Relaxed structures: Ia-3d Y3Al5O12(110) on Pnnm FeSe2(010)

1 cell of Y3Al5O12(110) on 6 of FeSe2(010), with [1-11] along [201]; the film is strained by +3.3% and −2.5% in the plane and −0.1% along its normal. The learned potential PET-MAD placed the film on the substrate, for up to three pairs of terminations. DFT then relaxed up to 6 Å on each side of the interface, with the rest of the substrate held and the rest of the film rigid, and the same atoms of each slab alone.

The interface (50 Al, 48 Fe, 120 O, 96 Se and 30 Y atoms), relaxed in r2SCAN+rVV10:
344
Lattice="3.5716 9.5407 0 -10.7149 0 0 0 0 60.48" pbc="T T F"
Se -7.144 3.744 7.884
Se -3.573 3.744 7.884
Se -0.001 3.744 7.884
Se -7.144 8.515 7.884
Se -3.573 8.515 7.884
Se -0.001 8.515 7.884
Fe -8.931 2.478 8.784
Fe -5.36 2.478 8.784
Fe -1.788 2.478 8.784
Fe -5.359 7.248 8.784
Fe -1.788 7.248 8.784
Fe 1.784 7.248 8.784
Se -7.145 1.02 9.361
Se -3.573 1.02 9.361
Se -0.001 1.02 9.361
Se -7.145 5.79 9.361
Se -3.573 5.79 9.361
Se -0.001 5.79 9.361
Se -8.931 3.416 10.793
Se -5.359 3.416 10.793
Se -1.788 3.416 10.793
Se -5.359 8.186 10.793
Se -1.788 8.186 10.793
Se 1.784 8.186 10.793
Fe -7.145 4.764 11.546
Fe -3.573 4.764 11.546
Fe -0.001 4.764 11.546
Fe -7.145 9.534 11.546
Fe -3.573 9.534 11.546
Fe -0.001 9.534 11.546
Se -8.931 1.367 12.294
Se -5.359 1.367 12.294
Se -1.788 1.367 12.294
Se -5.359 6.138 12.294
Se -1.788 6.138 12.294
Se 1.784 6.138 12.294
Se -7.143 3.752 13.663
Se -3.572 3.752 13.663
Se 0 3.752 13.663
Se -7.143 8.523 13.663
Se -3.572 8.523 13.663
Se 0 8.523 13.663
Fe -8.929 2.385 14.413
Fe -5.357 2.385 14.413
Fe -1.786 2.385 14.413
Fe -5.357 7.156 14.413
Fe -1.786 7.156 14.413
Fe 1.786 7.156 14.413
Se -7.143 1.018 15.163
Se -3.572 1.018 15.163
Se 0 1.018 15.163
Se -7.143 5.788 15.163
Se -3.572 5.788 15.163
Se 0 5.788 15.163
Se -8.929 3.403 16.535
Se -5.357 3.403 16.535
Se -1.786 3.403 16.535
Se -5.357 8.174 16.535
Se -1.786 8.174 16.535
Se 1.786 8.174 16.535
Fe -7.143 0 17.285
Fe -3.572 0 17.285
Fe 0 0 17.285
Fe -7.143 4.77 17.285
Fe -3.572 4.77 17.285
Fe 0 4.77 17.285
Se -8.929 1.367 18.035
Se -5.357 1.367 18.035
Se -1.786 1.367 18.035
Se -5.357 6.137 18.035
Se -1.786 6.137 18.035
Se 1.786 6.137 18.035
Se -7.143 3.752 19.407
Se -3.572 3.752 19.407
Se 0 3.752 19.407
Se -7.143 8.523 19.407
Se -3.572 8.523 19.407
Se 0 8.523 19.407
Fe -8.929 2.385 20.158
Fe -5.357 2.385 20.158
Fe -1.786 2.385 20.158
Fe -5.357 7.156 20.158
Fe -1.786 7.156 20.158
Fe 1.786 7.156 20.158
Se -7.143 1.018 20.908
Se -3.572 1.018 20.908
Se 0 1.018 20.908
Se -7.143 5.788 20.908
Se -3.572 5.788 20.908
Se 0 5.788 20.908
Se -8.929 3.403 22.28
Se -5.357 3.403 22.28
Se -1.786 3.403 22.28
Se -5.357 8.174 22.28
Se -1.786 8.174 22.28
Se 1.786 8.174 22.28
Fe -7.143 0 23.03
Fe -3.572 0 23.03
Fe 0 0 23.03
Fe -7.143 4.77 23.03
Fe -3.572 4.77 23.03
Fe 0 4.77 23.03
Se -8.929 1.367 23.78
Se -5.357 1.367 23.78
Se -1.786 1.367 23.78
Se -5.357 6.137 23.78
Se -1.786 6.137 23.78
Se 1.786 6.137 23.78
Se -7.14 3.758 25.144
Se -3.578 3.751 25.138
Se -0.002 3.76 25.147
Se -7.146 8.524 25.163
Se -3.57 8.518 25.16
Se -0.002 8.516 25.157
Fe -8.926 2.391 25.884
Fe -5.363 2.385 25.888
Fe -1.79 2.386 25.87
Fe -5.362 7.156 25.941
Fe -1.781 7.153 25.93
Fe 1.782 7.156 25.916
Se -7.135 1.024 26.621
Se -3.586 1.024 26.636
Se -0.002 1.024 26.638
Se -7.14 5.814 26.664
Se -3.582 5.803 26.657
Se 0.002 5.791 26.687
Se -8.909 3.443 27.994
Se -5.385 3.414 28.04
Se -1.801 3.423 27.974
Se -5.362 8.207 28.121
Se -1.765 8.206 28.091
Se 1.767 8.199 28.092
Fe -7.114 0.074 28.676
Fe -3.587 0.125 28.731
Fe -0.005 0.129 28.75
Fe -7.151 4.842 28.719
Fe -3.59 4.799 28.685
Fe -0.006 4.713 28.77
Se -8.866 1.398 29.42
Se -1.835 1.468 29.378
Se -5.367 1.428 29.546
Se -1.863 6.107 29.539
Se -5.32 6.09 29.649
Se 1.816 6.238 29.584
O -0.056 3.486 30.608
Al -9.2 2.901 31.304
O -0.177 0.431 31.618
O -8.609 4.513 31.576
Y -0.08 5.427 31.634
O -3.03 0.363 31.668
O -3.448 3.916 32.048
Y -1.761 2.138 32.119
Al -5.435 6.962 32.217
O -7.103 6.603 32.271
Y 2.086 8.334 32.29
Al -5.025 3.333 32.424
O -8.625 1.815 32.482
O -4.977 8.595 32.479
O -5.439 1.694 32.56
O -1.388 8.239 32.836
Al -9.663 0.434 33.128
Al -4.245 0.353 33.145
O -1.118 4.184 33.098
O 1.055 6.412 33.096
Al -7.974 5.255 33.194
O -4.229 6.161 33.219
O -6.31 4.162 33.269
Al -2.776 5.039 33.427
O -0.304 1.788 33.848
O -3.184 1.785 33.996
Y -3.329 8.197 34.035
O 0.694 8.808 34.042
O -7.291 8.784 34.058
Y -7.082 2.136 34.18
O -9.026 3.969 34.17
O -1.771 6.335 34.249
Al -0.175 7.263 34.159
Al 0.003 3.444 34.303
O -5.577 0.388 34.727
O -8.532 0.501 34.702
O -7.503 5.952 34.895
O -3.279 4.394 34.985
Y -1.658 0.514 35.342
Al -3.627 2.738 35.402
Y -5.37 5.222 35.435
Al -7.093 7.617 35.354
O -5.331 2.966 35.774
O -5.402 7.415 35.786
O -0.413 3.905 35.937
O 0.342 6.646 35.86
Al -8.89 1.051 36.346
O -7.866 2.497 36.382
Y -8.931 4.655 36.352
Y -1.748 5.864 36.426
O -2.828 7.972 36.373
Al -1.772 9.39 36.385
O -2.514 2.176 36.639
O 2.556 8.269 36.613
O 0.098 1.346 36.728
O -0.051 9.148 36.772
O -6.734 4.669 37.255
O -3.973 5.796 37.255
Al -6.245 2.848 37.438
Al -0.888 2.847 37.438
Al -4.46 7.618 37.438
Al 0.898 7.617 37.438
O -5.758 1.026 37.622
O -4.946 9.441 37.623
O -1.83 4.361 38.143
O 1.839 6.104 38.142
O 0.745 3.499 38.266
O -0.736 6.965 38.267
O -4.622 3.216 38.444
O -6.085 7.25 38.445
Y -3.571 1.062 38.495
Al -3.553 4.627 38.501
Al -7.152 5.838 38.5
Y -7.133 9.403 38.495
O -1.379 1.789 38.956
O 1.388 8.677 38.955
O -7.192 2.691 39.116
O -3.513 7.774 39.116
Al -8.912 2.853 39.534
Al -1.792 7.612 39.535
Y -7.138 0.462 39.561
Y 0.004 5.232 39.568
O -9.324 1.204 39.977
O -1.381 9.262 39.977
O -3.876 5.147 40.157
O -6.828 5.319 40.156
Al -1.79 2.233 40.615
Y -5.355 3.45 40.617
Y -5.351 7.017 40.617
Al 1.799 8.233 40.615
O -3.516 1.813 40.676
O -7.19 8.653 40.677
O 1.474 3.986 40.837
O -1.465 6.479 40.838
O -1.459 3.916 40.992
O 1.468 6.549 40.991
O -6.092 1.487 41.51
O -4.612 8.979 41.509
Al -9.818 0.463 41.671
Al -4.46 0.463 41.67
Al -8.031 5.233 41.671
Al -2.674 5.232 41.671
O -0.737 1.487 41.832
O 0.746 8.979 41.831
O -6.816 3.916 42.349
O -3.89 6.55 42.35
O -3.884 3.985 42.504
O -6.822 6.479 42.504
O -8.874 1.813 42.665
Al -7.147 2.232 42.726
Y 0.004 3.45 42.724
Y 0.006 7.017 42.723
Al -3.559 8.233 42.726
O -1.832 8.652 42.665
O 1.481 5.146 43.185
O -1.472 5.318 43.185
O -3.967 1.203 43.365
O -6.737 9.261 43.364
Y -1.78 0.462 43.779
Al -3.556 2.852 43.807
Y -5.353 5.232 43.772
Al -7.15 7.612 43.806
O -1.836 2.691 44.226
O 1.845 7.775 44.225
O -6.738 1.789 44.385
O -3.968 8.677 44.386
Y -8.929 1.062 44.847
Al -8.912 4.627 44.842
Al -1.793 5.838 44.841
Y -1.776 9.403 44.846
O 0.734 3.216 44.897
O -0.725 7.249 44.896
O -4.614 3.499 45.075
O -6.093 6.965 45.074
O -7.188 4.361 45.199
O -3.518 6.104 45.198
O -0.401 1.026 45.72
O 0.41 9.44 45.719
Al -6.245 2.847 45.903
Al -0.889 2.848 45.903
Al -4.46 7.618 45.903
Al 0.898 7.618 45.902
O -1.375 4.67 46.087
O 1.385 5.796 46.087
O -5.304 1.333 46.607
O -5.402 9.131 46.607
O -7.879 2.194 46.731
O -2.827 8.269 46.731
O -2.523 2.477 46.941
Y -7.114 5.846 46.948
O 2.543 7.992 46.932
Al -3.587 1.046 47.006
Y -3.574 4.645 47.005
Al -7.114 9.425 46.988
O -5.751 3.919 47.396
O -4.956 6.548 47.436
O 0.036 2.985 47.53
O -0.045 7.458 47.586
Y -0.017 5.226 47.912
Al -8.974 2.812 47.959
Al -1.777 7.594 47.97
Y -7.145 0.47 48.077
O -8.595 4.484 48.353
O -2.161 5.94 48.443
O -0.309 0.448 48.631
O -3.242 0.541 48.682
Y -1.771 2.286 49.073
Al -5.41 3.46 49.071
Al -5.324 6.959 49.148
Y 1.916 8.223 49.109
O -3.656 3.84 49.216
O -7.084 6.543 49.181
O -8.704 1.764 49.322
O -2.038 8.717 49.274
O -5.676 1.769 49.445
O -5.01 8.678 49.411
O -0.82 4.227 49.841
Al -8.033 5.085 49.978
O 1.124 6.255 50.022
Al -4.512 0.47 50.18
O -6.548 4.139 50.177
Al -9.675 0.421 50.252
Al -2.681 5.29 50.273
O -4.192 6.32 50.301
Al 0.287 3.495 50.939
Al -0.151 7.028 50.892
O 3.195 8.851 50.918
O -3.188 1.663 51.046
O 0.405 8.653 50.982
O -0.27 1.868 51.066
O -1.74 6.639 51.178
Y -3.467 8.321 51.166
O -8.865 4.039 51.293
Y -6.995 2.201 51.403
O -5.647 0.32 51.578
O -8.481 0.457 51.644
Al -3.878 3.117 51.826
O -2.684 4.296 51.772
Y -1.667 0.434 51.992
O -5.372 2.979 52.556

The strained slab of Ia-3d Y3Al5O12(110) alone (50 Al, 120 O and 30 Y atoms), relaxed in r2SCAN+rVV10:
200
Lattice="3.5716 9.5407 0 -10.7149 0 0 0 0 35.84" pbc="T T F"
O -0.121 3.171 7.012
Al -9.278 2.8 7.679
Y -0.065 5.241 7.721
O -8.746 4.452 7.797
O -2.967 0.419 7.982
O -0.175 0.461 8.037
Y -1.699 2.091 8.331
O -3.451 4.008 8.348
O -7.174 6.556 8.393
Y 2.076 8.396 8.567
O -8.502 1.7 8.669
Al -5.011 3.377 8.698
O -5.395 1.732 8.784
Al -5.601 6.993 8.846
O -4.998 8.566 8.843
O -1.39 8.285 9.107
O 0.944 6.39 9.187
O -1.102 4.253 9.335
Al -9.668 0.438 9.434
Al -4.202 0.395 9.372
Al -8.035 5.222 9.391
O -6.36 4.166 9.483
Al -2.783 5.047 9.732
O -4.323 6.139 9.65
O -0.284 1.831 10.164
O -3.176 1.787 10.294
Al -0.206 7.256 10.344
Y -3.294 8.232 10.309
O 0.708 8.78 10.319
Y -7.051 2.139 10.441
O -9.041 3.974 10.411
O -7.276 8.751 10.351
O -1.822 6.375 10.52
Al -0.024 3.494 10.572
O -5.591 0.426 11.004
O -8.54 0.547 10.98
O -7.504 5.972 11.09
O -3.248 4.393 11.298
Y -1.662 0.531 11.604
Al -3.626 2.74 11.686
Y -5.353 5.235 11.732
Al -7.129 7.611 11.666
O -5.335 2.986 12.04
O 0.339 6.644 12.091
O -5.441 7.424 12.089
O -0.42 3.937 12.213
Al -8.899 1.085 12.622
Y -8.94 4.675 12.611
O -2.842 7.997 12.643
O -7.87 2.528 12.651
Y -1.746 5.893 12.698
Al -1.781 9.413 12.657
O -2.517 2.179 12.925
O 2.529 8.281 12.902
O 0.088 1.366 13.007
O -0.066 9.16 13.047
O -6.745 4.691 13.527
O -3.984 5.818 13.527
Al -6.256 2.87 13.71
Al -0.899 2.869 13.71
Al -4.471 7.64 13.711
Al 0.887 7.639 13.71
O -5.769 1.048 13.894
O -4.957 9.462 13.895
O -1.841 4.383 14.415
O 1.828 6.125 14.414
O 0.734 3.521 14.539
O -0.747 6.987 14.539
O -4.633 3.238 14.716
O -6.096 7.271 14.717
Y -3.582 1.084 14.767
Al -3.564 4.649 14.773
Al -7.163 5.86 14.772
Y -7.144 9.425 14.767
O -1.39 1.81 15.228
O 1.377 8.699 15.227
O -7.203 2.712 15.388
O -3.524 7.795 15.388
Y -7.149 0.484 15.834
Al -8.923 2.875 15.807
Y -0.007 5.253 15.841
Al -1.803 7.634 15.807
O -9.335 1.226 16.249
O -1.392 9.284 16.249
O -3.887 5.168 16.429
O -6.839 5.341 16.428
O -3.527 1.835 16.948
Al -1.801 2.255 16.887
Y -5.366 3.472 16.889
Y -5.362 7.038 16.889
Al 1.788 8.255 16.887
O -7.201 8.675 16.949
O 1.463 4.008 17.109
O -1.476 6.501 17.11
O -1.47 3.938 17.264
O 1.457 6.571 17.263
O -6.103 1.509 17.782
O -4.623 9.001 17.781
Al -9.829 0.485 17.943
Al -4.471 0.484 17.942
Al -8.042 5.255 17.943
Al -2.685 5.254 17.943
O -0.748 1.508 18.104
O 0.735 9.001 18.103
O -6.827 3.938 18.622
O -3.901 6.571 18.622
O -3.895 4.006 18.776
O -6.833 6.501 18.776
O -8.885 1.835 18.937
O -1.843 8.674 18.937
Al -7.159 2.254 18.998
Y -0.007 3.472 18.996
Y -0.005 7.038 18.995
Al -3.57 8.255 18.998
O 1.47 5.168 19.457
O -1.483 5.34 19.457
O -3.978 1.225 19.637
O -6.748 9.283 19.636
Y -5.364 5.254 20.044
Y -1.791 0.484 20.051
Al -3.567 2.874 20.079
Al -7.161 7.634 20.078
O -1.847 2.713 20.498
O 1.834 7.797 20.497
O -6.749 1.811 20.657
O -3.979 8.699 20.658
Y -8.94 1.084 21.119
Al -8.923 4.649 21.114
Al -1.804 5.86 21.113
Y -1.787 9.425 21.118
O 0.723 3.238 21.169
O -0.736 7.271 21.169
O -4.625 3.521 21.347
O -6.104 6.987 21.346
O -7.199 4.383 21.471
O -3.529 6.125 21.471
O -0.412 1.047 21.992
O 0.399 9.462 21.991
Al -6.256 2.869 22.175
Al -0.9 2.869 22.175
Al -4.471 7.64 22.175
Al 0.887 7.64 22.174
O -1.386 4.692 22.359
O 1.374 5.818 22.359
O -5.315 1.355 22.879
O -5.413 9.153 22.879
O -7.89 2.216 23.003
O -2.838 8.291 23.003
O -2.534 2.499 23.213
Y -7.125 5.868 23.22
O 2.532 8.013 23.204
Al -3.598 1.068 23.278
Y -3.585 4.667 23.277
Al -7.125 9.447 23.26
O -5.763 3.941 23.668
O -4.967 6.57 23.708
O 0.025 3.006 23.802
O -0.056 7.48 23.858
Al -8.985 2.834 24.231
Y -0.028 5.248 24.184
Al -1.788 7.616 24.242
Y -7.156 0.492 24.349
O -8.607 4.506 24.625
O -2.172 5.962 24.715
O -0.32 0.469 24.903
O -3.253 0.562 24.954
Y -1.782 2.308 25.346
Al -5.421 3.482 25.343
Al -5.335 6.981 25.421
Y 1.905 8.245 25.381
O -3.667 3.862 25.488
O -7.095 6.565 25.453
O -2.049 8.739 25.546
O -8.715 1.786 25.594
O -5.687 1.791 25.717
O -5.021 8.699 25.683
O -0.831 4.248 26.113
Al -8.044 5.107 26.25
O 1.113 6.277 26.294
O -6.559 4.16 26.449
Al -9.687 0.443 26.524
Al -4.523 0.492 26.452
Al -2.692 5.312 26.545
O -4.203 6.342 26.573
Al 0.276 3.516 27.211
Al -0.162 7.05 27.164
O 3.184 8.873 27.19
O -3.199 1.685 27.318
O -0.281 1.89 27.338
O 0.394 8.675 27.254
Y -3.479 8.343 27.438
O -1.751 6.661 27.45
O -8.876 4.061 27.566
Y -7.006 2.223 27.675
O -5.658 0.342 27.85
O -8.492 0.479 27.916
O -2.695 4.318 28.044
Al -3.889 3.139 28.098
Y -1.678 0.456 28.264
O -5.383 3.001 28.828
